Relaxed structures: ZnSe0.3125Te0.6875/Zn0.5Cd0.5Se on InP(001)

Each layer is strained to the substrate's lattice, and an alloy is one quasirandom cell.

A superlattice of the two layers (Cd12Se33Te15Zn36), relaxed in r2SCAN:
96
Lattice="8.3226 0 0 0 8.3226 0 0 0 35.6532" pbc="T T T"
Zn 4.135 4.14 0.729
Zn 0.025 4.174 0.729
Zn 4.068 0.028 0.874
Zn 0.092 8.319 0.857
Te 2.071 4.165 2.317
Te 6.25 4.185 2.276
Se 2.065 8.319 2.339
Te 6.255 8.309 2.343
Zn 1.991 1.995 3.767
Zn 6.344 2.112 3.848
Zn 2.07 6.325 3.817
Zn 6.242 6.219 3.921
Se 0.029 6.238 5.249
Se 4.125 6.232 5.245
Se 0.033 2.095 5.265
Te 4.139 2.092 5.256
Zn 0.011 8.32 6.596
Zn 0.088 4.179 6.671
Zn 4.065 4.255 6.74
Zn 4.159 8.227 6.669
Se 2.062 4.178 8.181
Te 6.253 4.177 8.2
Te 2.067 8.311 8.2
Te 6.259 8.309 8.192
Zn 2.075 2.183 9.654
Zn 2.07 6.142 9.669
Zn 6.225 2.068 9.765
Zn 6.245 6.255 9.784
Te 0.026 2.079 11.291
Te 4.116 2.077 11.31
Te 0.033 6.239 11.287
Te 4.123 6.218 11.307
Zn 8.305 4.173 12.839
Zn 4.155 4.146 12.904
Zn 0.107 8.303 12.878
Zn 4.046 8.303 12.903
Te 2.037 4.171 14.433
Te 6.268 4.175 14.449
Se 2.059 8.279 14.381
Te 6.255 8.299 14.352
Zn 1.969 1.948 15.82
Zn 6.369 2.038 15.939
Zn 2.059 6.335 15.939
Zn 6.265 6.279 16.018
Te 4.132 2.05 17.284
Se 4.142 6.266 17.295
Se 0.046 1.952 17.358
Se 0.024 6.363 17.383
Zn 0.028 0.008 18.884
Cd 0.047 4.15 18.853
Cd 4.112 4.231 18.98
Cd 4.135 8.248 19.042
Se 6.399 0.078 20.381
Se 6.276 4.076 20.472
Se 1.923 8.302 20.479
Se 2.041 4.183 20.599
Zn 6.295 2.05 21.847
Zn 2.041 2.047 21.859
Zn 2.009 6.277 21.909
Cd 6.315 6.269 21.937
Se 4.166 1.963 23.137
Se 0.006 2.081 23.283
Se 4.039 6.35 23.285
Se 0.13 6.237 23.468
Zn 4.123 0.042 24.673
Zn 0.036 0.052 24.71
Zn 0.037 4.104 24.725
Cd 4.115 4.108 24.696
Se 6.236 0.012 25.97
Se 2.086 0.13 26.102
Se 6.352 4.163 26.108
Se 1.963 4.05 26.24
Zn 2.049 2.045 27.649
Cd 2.039 6.298 27.645
Cd 6.303 2.037 27.664
Cd 6.301 6.3 27.651
Se 4.054 2.083 29.045
Se 0.135 1.952 29.201
Se 4.17 6.239 29.191
Se 0.008 6.365 29.342
Cd 4.114 0.052 30.722
Cd 0.04 4.113 30.732
Cd 4.12 4.107 30.73
Zn 0.048 0.042 30.765
Se 6.34 0.155 32.151
Se 1.989 0.014 32.292
Se 6.238 4.038 32.293
Se 2.084 4.156 32.402
Cd 6.236 6.307 33.643
Zn 6.266 2.047 33.718
Zn 2.06 2.056 33.704
Zn 2.074 6.275 33.675
Se 4.15 2.035 35.055
Se 0.013 2.053 35.095
Se 0.104 6.282 35.118
Se 4.049 6.292 35.132
